Relaxed structures: amorphous Co42Fe42B16

A learned potential made each cell by melting and quenching, and DFT then relaxed it at 0 K.

A cell of the glass, with its volume free (16 B, 42 Co and 42 Fe atoms), relaxed in r2SCAN:
100
Lattice="10.1474 0 0 0 10.1474 0 0 0 10.1474" pbc="T T T"
Fe 8.188 7.529 0.109
Fe 5.072 1.208 0.235
Co 5.792 8.821 0.187
Fe 7.625 4.044 0.374
B 4.294 5.194 0.414
Co 9.7 5.503 0.381
Fe 4.02 7.332 0.381
Fe 2.039 6.001 0.499
Co 2.015 8.735 0.499
Co 0.917 3.371 0.735
Co 9.883 9.65 0.768
Co 5.368 3.577 1.149
Co 7.155 1.698 1.282
B 6.483 7.411 1.462
Fe 1.279 0.976 1.735
Fe 3.719 9.826 1.667
Fe 0.198 7.613 1.823
B 9.347 4.051 1.923
Co 3.357 2.225 2.045
Fe 8.017 5.957 2.022
Fe 8.031 8.872 2.042
Fe 3.155 4.604 2.209
Fe 5.453 5.702 2.2
B 4.916 8.006 2.173
B 5.349 1.825 2.314
Co 9.234 1.955 2.304
Co 0.66 5.443 2.43
Fe 2.787 7.098 2.556
Co 5.993 9.888 2.572
Co 7.47 3.7 2.789
B 9.841 9.645 2.816
Fe 1.016 3.138 3.147
Fe 1.815 9.135 3.147
B 2.361 1.486 3.644
Fe 6.493 7.693 3.615
Co 5.313 3.529 3.714
Co 8.942 7.224 3.709
Fe 6.88 1.593 3.792
B 0.976 7.106 3.792
Co 0.489 0.834 4.022
Co 4.176 8.647 3.985
Fe 4.428 0.991 4.057
Fe 9.217 4.639 4.087
Co 4.173 5.973 4.111
Co 3.129 3.483 4.342
Fe 8.299 9.892 4.252
Co 1.737 5.271 4.448
Fe 6.671 5.438 4.534
Co 9.013 2.311 4.751
B 7.301 3.424 4.924
Fe 0.183 8.778 4.97
Co 2.558 0.105 5.177
Co 2.35 7.63 5.282
Fe 6.174 9.417 5.375
Fe 1.451 2.42 5.602
Fe 10.123 6.415 5.663
Co 5.343 7.204 5.729
Co 7.852 7.42 5.811
Co 4.292 2.45 5.936
Fe 4.437 4.885 6.141
Co 6.706 1.333 6.213
B 8.315 9.399 6.245
B 4.656 0.586 6.344
Fe 8.247 4.833 6.296
Co 0.144 0.541 6.366
Co 0.369 4.217 6.628
Fe 3.918 8.9 6.592
Co 6.262 3.537 6.707
Co 2.223 5.623 6.669
B 1.635 9.23 6.8
Fe 8.636 2.516 7.047
B 3.8 6.801 6.96
Co 2.644 0.888 7.342
Co 9.858 8.325 7.264
Co 6.324 5.94 7.419
Fe 2.847 3.458 7.492
B 0.618 6.508 7.589
Co 8.536 0.351 7.887
Fe 7.371 8.194 8.018
Co 2.266 7.695 8.085
Fe 5.934 10.081 8.08
Co 4.66 1.853 8.175
Fe 0.847 2.275 8.183
Fe 8.734 6.11 8.238
B 7.387 4.31 8.291
Co 5.001 7.733 8.33
Co 3.719 5.628 8.647
Co 0.864 9.907 8.693
Fe 1.208 4.927 8.778
Fe 7.045 2.167 8.927
Co 9.277 3.814 8.866
Fe 5.358 3.999 8.9
B 9.143 9.04 9.109
Fe 3.652 9.529 9.106
Fe 0.366 7.494 9.477
Fe 2.421 1.279 9.856
Fe 9.431 1.664 9.994
Fe 3.122 3.54 9.976
Co 6.19 6.059 9.972
Co 7.581 10.104 10.042

A cell of the glass, with its volume free (16 B, 42 Co and 42 Fe atoms), relaxed in r2SCAN:
100
Lattice="10.1626 0 0 0 10.1626 0 0 0 10.1626" pbc="T T T"
B 0.983 0.84 0.106
Fe 8.397 8.813 0.089
Fe 2.776 2.253 0.341
Fe 3.984 7.486 0.325
Fe 8.112 6.233 0.365
Co 1.158 8.323 0.661
Fe 1.357 4.285 0.973
Co 8.927 3.841 1.097
Co 3.861 4.47 1.058
Co 0.101 6.214 1.275
Co 7.046 2.309 1.414
Fe 4.576 1.086 1.453
Co 6.466 4.607 1.535
Fe 0.433 2.141 1.636
Co 6.438 7.057 1.582
Co 5.615 9.118 1.588
Co 9.939 9.976 1.653
Fe 7.585 0.076 1.904
B 4.704 6.062 1.934
Co 3.22 8.955 1.908
Fe 2.51 6.377 2.011
Co 2.088 0.663 2.246
Fe 8.865 7.912 2.335
Fe 2.673 3.105 2.682
Co 8.423 5.674 2.887
Fe 1.153 8.196 3.011
Fe 5.202 3.029 3.065
Fe 8.811 1.853 3.183
Co 0.02 3.907 3.214
B 0.353 6.171 3.318
B 4.573 9.686 3.314
B 1.704 5.008 3.397
Co 6.057 5.778 3.547
Co 6.144 0.777 3.64
B 1.121 2.11 3.618
Co 7.343 3.626 3.56
Fe 4.174 7.567 3.551
Fe 3.818 5.098 3.716
Fe 6.528 8.371 3.672
Fe 0.527 0.147 4.063
Fe 8.486 9.7 4.075
Fe 3.611 1.315 4.192
Co 2.7 9.287 4.412
Co 9.418 7.469 4.621
Co 2.033 6.615 4.712
B 4.029 3.311 4.817
Fe 1.984 3.567 4.921
B 8.813 3.731 4.869
Fe 0.16 5.137 5.236
Co 7.756 5.53 5.188
Co 10.141 2.229 5.263
B 6.926 10.107 5.38
Fe 7.799 1.917 5.531
Co 5.714 4.191 5.481
Fe 5.021 9.276 5.456
Fe 5.255 6.647 5.598
Fe 7.369 7.987 5.834
Fe 5.489 1.726 5.918
Co 1.106 0.122 6.316
Fe 3.357 5.09 6.269
B 1.627 2.033 6.372
Fe 3.042 7.948 6.351
Fe 8.864 9.929 6.43
Co 3.387 0.45 6.466
Co 0.509 8.089 6.633
Fe 3.477 2.762 6.751
Co 9.247 6.284 6.897
Fe 8.347 3.993 6.977
Fe 0.874 3.788 7.316
B 5.79 7.941 7.271
Co 1.521 6.037 7.428
Co 6.491 9.938 7.392
Co 6.621 6.017 7.496
Co 9.653 1.647 7.564
Fe 5.483 3.796 7.809
B 2.306 9.669 7.84
Co 7.156 2.024 8.095
Fe 4.154 6.503 8.05
Fe 8.119 8.101 8.053
Co 4.28 9.007 8.155
Co 1.961 1.459 8.289
B 8.203 0.123 8.518
B 8.275 5.871 8.53
Fe 4.559 1.337 8.618
Co 2.13 7.937 8.656
Fe 0.209 9.723 8.738
B 8.979 3.094 8.795
Fe 3.065 4.103 8.795
Co 10.057 7.213 9.093
Co 9.891 4.917 9.15
Co 7.388 4.145 9.366
Co 6.126 8.014 9.37
Co 0.617 2.782 9.558
Fe 5.489 5.573 9.809
Co 2.066 6.017 9.8
Co 6.56 0.412 9.871
Fe 2.743 9.94 9.919
B 4.787 9.638 9.993
Fe 8.878 1.356 10.106
Co 5.296 2.951 10.12

A cell of the glass, with its volume free (16 B, 42 Co and 42 Fe atoms), relaxed in r2SCAN:
100
Lattice="10.1569 0 0 0 10.1569 0 0 0 10.1569" pbc="T T T"
Co 8.286 1.989 0.176
B 4.079 5.642 0.213
Fe 2.168 10.009 0.344
Fe 9.343 9.959 0.289
Co 6.191 5.57 0.38
Co 0.922 5.936 0.55
Co 2.94 7.391 0.466
B 4.964 7.169 0.592
Fe 8.837 7.494 0.718
B 6.964 3.682 0.792
Co 6.645 0.036 1.025
Co 0.423 3.604 1.036
Fe 8.691 5.148 0.983
Fe 4.641 3.693 1.146
Co 4.337 0.903 1.409
Fe 0.313 1.274 1.836
Co 2.414 2.501 1.827
Fe 4.311 8.751 1.846
Co 0.744 8.64 1.892
B 8.248 0.916 1.996
Fe 2.475 5.036 2.223
Fe 6.314 2.179 2.288
Fe 8.575 3.024 2.253
Fe 6.48 7.552 2.286
Fe 4.622 6.046 2.392
Fe 6.759 4.772 2.639
Fe 8.324 9.046 2.593
Fe 0.265 6.389 2.731
B 8.338 6.708 2.651
Co 2.542 7.437 2.848
Co 2.489 10.098 2.795
B 4.869 4.013 3.164
B 8.77 5.097 3.196
Fe 0.564 3.956 3.34
Fe 5.744 10.029 3.257
Co 4.118 1.937 3.477
B 9.728 2.068 3.753
Fe 10.055 10.084 3.905
Co 7.781 1.149 4.019
Co 1.623 1.794 4.022
B 3.479 6.204 4.181
Co 5.026 7.789 4.219
Fe 3.1 3.932 4.268
Co 6.145 3.263 4.449
Co 7.337 6.381 4.388
Co 9.597 7.773 4.408
Co 8.492 3.543 4.505
Fe 1.664 8.489 4.716
Co 1.599 5.954 4.752
Fe 7.265 8.829 4.824
Co 3.741 9.82 4.839
Co 5.175 5.427 4.878
Fe 9.511 5.425 5.214
Fe 5.53 1.225 5.332
Co 9.553 1.528 5.684
Fe 1.083 3.388 5.698
B 7.436 2.492 5.794
Co 1.436 0.384 5.916
Co 3.194 2.042 5.89
Fe 3.603 7.286 6.118
Fe 9.356 9.384 6.263
Fe 4.984 3.489 6.447
Co 6.102 7.172 6.385
Co 7.406 0.594 6.473
Co 7.07 4.751 6.466
Fe 3.043 5.052 6.541
B 2.696 9.111 6.518
Fe 8.524 7.083 6.581
B 7.283 8.828 6.933
Fe 4.982 9.307 6.906
Co 9.072 3.323 6.953
B 5.128 5.547 6.981
Fe 0.921 7.637 6.973
Co 0.696 5.273 7.057
B 0.754 1.857 7.399
B 8.796 5.179 7.482
Fe 4.893 1.476 7.797
Fe 6.946 2.545 7.806
Fe 2.737 0.621 7.93
Fe 2.505 3.143 7.854
Co 9.102 1.246 8.211
B 6.302 8.279 8.222
Co 0.651 9.86 8.247
Co 2.837 8.429 8.396
Fe 7.216 6.322 8.561
Fe 4.721 6.892 8.606
Fe 8.711 8.552 8.57
Co 2.32 5.984 8.669
Fe 7.008 0.155 8.789
Fe 4.853 4.256 8.761
Co 0.153 3.924 8.907
Co 9.669 6.319 8.876
Co 7.836 4.162 9.125
Fe 4.651 9.6 9.529
Co 1.011 1.793 9.605
Co 0.824 8.07 9.623
Co 3.526 1.969 9.751
Co 5.925 2.096 9.95
Fe 2.478 4.099 10.064
Co 6.626 8.129 10.148

A cell of the glass, with its volume free (16 B, 42 Co and 42 Fe atoms), relaxed in r2SCAN:
100
Lattice="10.1701 0 0 0 10.1701 0 0 0 10.1701" pbc="T T T"
B 2.7 8.365 0.292
Fe 1.156 4.488 0.449
Fe 0.59 8.578 0.396
Co 6.291 7.695 0.592
Fe 6.337 1.479 0.651
Co 9.893 2.334 0.752
B 7.874 2.911 0.815
Fe 8.833 0.134 0.998
B 0.822 0.521 1.047
Fe 2.114 2.375 1.102
Fe 7.414 5.646 1.082
Fe 9.974 6.184 1.169
Co 5.034 5.739 1.446
Fe 4.208 0.587 1.49
Co 4.438 3.073 1.471
Co 2.474 6.498 1.628
Co 4.274 8.263 1.594
B 2.861 4.462 1.722
Fe 8.338 7.908 1.91
Co 2.241 9.426 1.976
Fe 6.425 9.696 2.067
Co 6.501 3.512 2.151
Fe 9.008 3.935 2.307
B 0.208 9.446 2.274
Co 0.196 1.327 2.842
Fe 7.864 1.645 2.781
B 8.781 6.006 2.86
B 3.187 3.321 2.975
Fe 2.61 1.407 3.221
Fe 1.13 3.815 3.152
Co 5.724 7.353 3.169
Fe 0.349 7.376 3.349
Fe 4.106 5.124 3.464
Co 7 5.195 3.497
Co 8.798 9.567 3.475
Fe 5.085 2.119 3.623
Fe 3.029 7.719 3.635
Co 4.385 9.726 3.747
B 7.019 8.732 3.825
B 9.437 2.721 4
Co 1.318 9.669 4.179
Co 8.203 7.205 4.395
Co 6.604 0.364 4.63
Fe 9.295 4.805 4.588
Co 1.879 5.677 4.606
Fe 7.383 3.128 4.711
B 5.797 6.094 4.7
Co 0.995 2.085 5.037
Fe 3.09 3.287 5.01
Co 9.156 0.938 5.106
B 1.503 7.667 5.183
Co 5.197 4.274 5.425
Fe 3.094 0.964 5.482
Fe 4.055 6.573 5.507
Fe 6.002 8.037 5.534
Co 9.869 8.688 5.549
B 7.884 9.145 5.457
Co 3.019 8.821 5.802
B 4.816 9.881 5.809
Co 5.32 1.787 5.995
Co 7.306 5.552 5.988
Fe 10.137 6.449 6.024
Fe 1.062 4.105 6.337
B 3.164 4.874 6.364
Fe 7.602 1.661 6.649
Co 1.182 10.135 6.721
Co 8.857 3.988 7.011
Co 8.109 7.566 6.989
Co 9.917 1.907 7.07
Fe 2.231 6.655 7.079
Fe 6.386 9.735 7.177
Co 6.539 3.633 7.282
Co 4.439 8.183 7.411
Fe 8.853 9.886 7.397
Co 2.072 2.041 7.503
Fe 4.113 3.19 7.493
Co 3.868 0.367 7.629
Fe 4.831 5.611 7.688
Co 0.176 8.113 7.985
Co 2.288 4.537 8.29
Fe 10.129 5.583 8.308
Fe 5.841 1.528 8.438
Fe 7.459 5.505 8.448
Co 6.283 7.572 8.446
Co 2.383 8.689 8.414
Co 0.439 3.142 8.829
Co 0.285 0.653 9.143
Fe 8.231 2.02 9.069
B 9.251 9.275 9.342
Fe 8.638 7.299 9.533
Fe 7.235 9.6 9.521
Co 3.931 2.098 9.589
Fe 1.693 6.65 9.561
Co 4.088 7.132 9.583
Co 4.829 9.576 9.621
Fe 6.112 3.804 9.738
B 5.759 5.914 9.687
Fe 2.448 0.35 9.801
Co 8.875 4.35 9.904
Fe 3.752 4.718 9.969
